Relaxed surfaces of Ni3Pd7 (C2/m)

Miller indices refer to the conventional cell with roughly a = 13.9 Å, b = 3.9 Å, c = 5.5 Å, beta = 102.2°. A slab's termination, or an adsorbate's site, needn't be the most stable one. Unless it was free, the lattice is the bulk crystal's, which may come from another functional.

A (11-2) slab (12 Ni and 28 Pd atoms, net moment 22.5 μB), relaxed in r2SCAN:
40
Lattice="7.102 0 0 3.1872 8.8522 0 0 0 21.08" pbc="T T F"
Pd 4.588 0.872 7.223
Pd 6.572 2.73 7.162
Pd 1.586 4.378 7.204
Pd 8.294 7.082 7.157
Pd 2.002 1.736 7.299
Ni 6.168 5.297 7.307
Pd 3.744 6.077 7.259
Pd 5.719 7.87 7.283
Ni 3.204 8.829 7.335
Ni 4.118 3.502 7.377
Ni 7.249 8.273 9.33
Pd 6.155 1.204 9.374
Ni 8.159 2.953 9.379
Pd 5.608 3.85 9.436
Pd 7.635 5.658 9.368
Ni 5.139 6.477 9.408
Pd 1.602 0.239 9.521
Pd 3.04 4.704 9.495
Pd 9.748 7.361 9.461
Pd 3.595 1.999 9.583
Pd 6.637 6.918 11.497
Pd 7.586 1.556 11.619
Pd 7.191 4.213 11.585
Pd 4.624 5.068 11.644
Pd 8.63 8.679 11.559
Ni 5.093 2.44 11.672
Pd 2.596 3.26 11.712
Ni 9.175 5.964 11.701
Pd 4.077 7.713 11.706
Ni 2.983 0.644 11.75
Ni 7.028 0.089 13.745
Ni 6.113 5.416 13.703
Pd 4.512 1.047 13.797
Pd 6.487 2.84 13.821
Ni 4.064 3.62 13.773
Pd 8.23 7.181 13.781
Pd 1.938 1.835 13.923
Pd 8.646 4.539 13.876
Pd 3.66 6.187 13.918
Pd 5.644 8.045 13.857

A (11-2) slab with H added as an adsorbate (1 H, 12 Ni and 28 Pd atoms, net moment 21.9 μB), relaxed in r2SCAN with the first 20 atoms held:
41
Lattice="7.102 0 0 3.1872 8.8522 0 0 0 21.08" pbc="T T F"
Pd 6.572 2.73 5.912
Pd 8.294 7.082 5.907
Pd 4.588 0.872 5.973
Pd 2.002 1.736 6.049
Pd 1.586 4.378 5.954
Pd 3.744 6.077 6.009
Pd 5.719 7.87 6.033
Ni 4.118 3.502 6.127
Ni 6.168 5.297 6.057
Ni 3.204 8.829 6.085
Pd 6.155 1.204 8.124
Ni 8.159 2.953 8.129
Pd 7.635 5.658 8.118
Ni 7.249 8.273 8.08
Pd 5.608 3.85 8.186
Pd 3.04 4.704 8.245
Ni 5.139 6.477 8.158
Pd 9.748 7.361 8.211
Pd 1.602 0.239 8.271
Pd 3.595 1.999 8.333
Pd 7.186 4.218 10.332
Pd 6.629 6.933 10.254
Pd 8.636 8.688 10.318
Pd 7.583 1.563 10.37
Ni 5.089 2.448 10.423
Pd 4.618 5.074 10.393
Ni 2.978 0.65 10.491
Pd 2.594 3.254 10.463
Ni 9.166 5.968 10.451
Pd 4.068 7.725 10.478
Ni 6.106 5.414 12.448
Ni 6.989 0.087 12.512
Pd 4.498 1.066 12.55
Ni 4.052 3.628 12.526
Pd 8.213 7.185 12.53
Pd 6.469 2.849 12.571
Pd 8.623 4.554 12.618
Pd 5.65 8.029 12.639
Pd 1.928 1.877 12.712
Pd 3.644 6.176 12.67
H 1.348 0.338 13.422

A (11-2) slab with H added as an adsorbate (1 H, 12 Ni and 28 Pd atoms, net moment 21.9 μB), relaxed in r2SCAN with the first 20 atoms held:
41
Lattice="7.102 0 0 3.1872 8.8522 0 0 0 21.08" pbc="T T F"
Pd 6.572 2.73 5.912
Pd 8.294 7.082 5.907
Pd 4.588 0.872 5.973
Pd 2.002 1.736 6.049
Pd 1.586 4.378 5.954
Pd 3.744 6.077 6.009
Pd 5.719 7.87 6.033
Ni 4.118 3.502 6.127
Ni 6.168 5.297 6.057
Ni 3.204 8.829 6.085
Pd 6.155 1.204 8.124
Ni 8.159 2.953 8.129
Pd 7.635 5.658 8.118
Ni 7.249 8.273 8.08
Pd 5.608 3.85 8.186
Pd 3.04 4.704 8.245
Ni 5.139 6.477 8.158
Pd 9.748 7.361 8.211
Pd 1.602 0.239 8.271
Pd 3.595 1.999 8.333
Pd 7.188 4.209 10.339
Pd 6.632 6.908 10.256
Pd 8.622 8.681 10.31
Pd 7.585 1.556 10.378
Ni 5.091 2.446 10.436
Pd 4.622 5.066 10.401
Ni 9.168 5.971 10.447
Ni 2.981 0.644 10.498
Pd 2.589 3.264 10.453
Pd 4.073 7.719 10.453
Ni 7.021 0.087 12.496
Pd 4.508 1.047 12.543
Ni 4.047 3.639 12.525
Ni 6.099 5.431 12.465
Pd 8.203 7.178 12.532
Pd 6.529 2.794 12.618
Pd 8.651 4.55 12.623
Pd 5.632 8.061 12.604
Pd 1.958 1.847 12.672
Pd 3.631 6.228 12.658
H 5.507 4.046 13.342

A (11-2) slab with H added as an adsorbate (1 H, 12 Ni and 28 Pd atoms, net moment 21.8 μB), relaxed in r2SCAN with the first 20 atoms held:
41
Lattice="7.102 0 0 3.1872 8.8522 0 0 0 21.08" pbc="T T F"
Pd 6.572 2.73 5.912
Pd 8.294 7.082 5.907
Pd 4.588 0.872 5.973
Pd 2.002 1.736 6.049
Pd 1.586 4.378 5.954
Pd 3.744 6.077 6.009
Pd 5.719 7.87 6.033
Ni 4.118 3.502 6.127
Ni 6.168 5.297 6.057
Ni 3.204 8.829 6.085
Pd 6.155 1.204 8.124
Ni 8.159 2.953 8.129
Pd 7.635 5.658 8.118
Ni 7.249 8.273 8.08
Pd 5.608 3.85 8.186
Pd 3.04 4.704 8.245
Ni 5.139 6.477 8.158
Pd 9.748 7.361 8.211
Pd 1.602 0.239 8.271
Pd 3.595 1.999 8.333
Pd 6.633 6.919 10.249
Pd 7.184 4.206 10.338
Pd 8.633 8.677 10.308
Pd 7.579 1.54 10.403
Ni 5.087 2.441 10.419
Pd 4.619 5.062 10.398
Ni 9.169 5.959 10.447
Pd 4.072 7.704 10.448
Ni 2.978 0.635 10.48
Pd 2.591 3.242 10.463
Ni 7.006 0.093 12.529
Pd 4.482 1.058 12.529
Ni 4.047 3.635 12.524
Ni 6.105 5.424 12.454
Pd 8.225 7.189 12.526
Pd 6.463 2.859 12.616
Pd 8.643 4.557 12.618
Pd 5.648 8.037 12.599
Pd 1.944 1.844 12.727
Pd 3.651 6.198 12.667
H 7.454 1.492 13.393

A (11-2) slab with O added as an adsorbate (12 Ni, 1 O and 28 Pd atoms, net moment 22.1 μB), relaxed in r2SCAN with the first 20 atoms held:
41
Lattice="7.102 0 0 3.1872 8.8522 0 0 0 21.08" pbc="T T F"
Pd 6.572 2.73 5.912
Pd 8.294 7.082 5.907
Pd 4.588 0.872 5.973
Pd 2.002 1.736 6.049
Pd 1.586 4.378 5.954
Pd 3.744 6.077 6.009
Pd 5.719 7.87 6.033
Ni 4.118 3.502 6.127
Ni 6.168 5.297 6.057
Ni 3.204 8.829 6.085
Pd 6.155 1.204 8.124
Ni 8.159 2.953 8.129
Pd 7.635 5.658 8.118
Ni 7.249 8.273 8.08
Pd 5.608 3.85 8.186
Pd 3.04 4.704 8.245
Ni 5.139 6.477 8.158
Pd 9.748 7.361 8.211
Pd 1.602 0.239 8.271
Pd 3.595 1.999 8.333
Pd 7.182 4.214 10.345
Pd 6.626 6.906 10.257
Pd 8.621 8.671 10.306
Pd 7.569 1.566 10.383
Ni 5.077 2.441 10.433
Pd 4.607 5.075 10.408
Ni 9.165 5.969 10.447
Pd 4.073 7.727 10.443
Ni 2.981 0.646 10.488
Pd 2.604 3.253 10.46
Ni 7.026 0.096 12.488
Ni 6.106 5.481 12.525
Pd 8.166 7.162 12.534
Pd 4.505 1.002 12.551
Pd 6.526 2.764 12.622
Ni 4.02 3.652 12.567
Pd 8.688 4.542 12.606
Pd 5.627 8.077 12.597
Pd 1.964 1.852 12.664
Pd 3.582 6.324 12.661
O 5.398 4.195 13.603

A (11-2) slab with O added as an adsorbate (12 Ni, 1 O and 28 Pd atoms, net moment 21.9 μB), relaxed in r2SCAN with the first 20 atoms held:
41
Lattice="7.102 0 0 3.1872 8.8522 0 0 0 21.08" pbc="T T F"
Pd 6.572 2.73 5.912
Pd 8.294 7.082 5.907
Pd 4.588 0.872 5.973
Pd 2.002 1.736 6.049
Pd 1.586 4.378 5.954
Pd 3.744 6.077 6.009
Pd 5.719 7.87 6.033
Ni 4.118 3.502 6.127
Ni 6.168 5.297 6.057
Ni 3.204 8.829 6.085
Pd 6.155 1.204 8.124
Ni 8.159 2.953 8.129
Pd 7.635 5.658 8.118
Ni 7.249 8.273 8.08
Pd 5.608 3.85 8.186
Pd 3.04 4.704 8.245
Ni 5.139 6.477 8.158
Pd 9.748 7.361 8.211
Pd 1.602 0.239 8.271
Pd 3.595 1.999 8.333
Pd 7.185 4.213 10.328
Pd 6.622 6.917 10.252
Pd 8.624 8.682 10.3
Pd 7.591 1.56 10.372
Ni 5.093 2.446 10.419
Pd 4.609 5.076 10.406
Ni 9.167 5.974 10.443
Ni 2.983 0.651 10.482
Pd 2.611 3.258 10.465
Pd 4.062 7.71 10.466
Ni 7.027 0.11 12.497
Pd 4.51 1.047 12.536
Ni 6.185 5.462 12.496
Pd 8.207 7.207 12.522
Pd 6.518 2.787 12.562
Ni 4.055 3.623 12.579
Pd 8.647 4.562 12.599
Pd 5.642 8.11 12.59
Pd 1.96 1.881 12.684
Pd 3.588 6.322 12.777
O 4.854 4.894 13.588
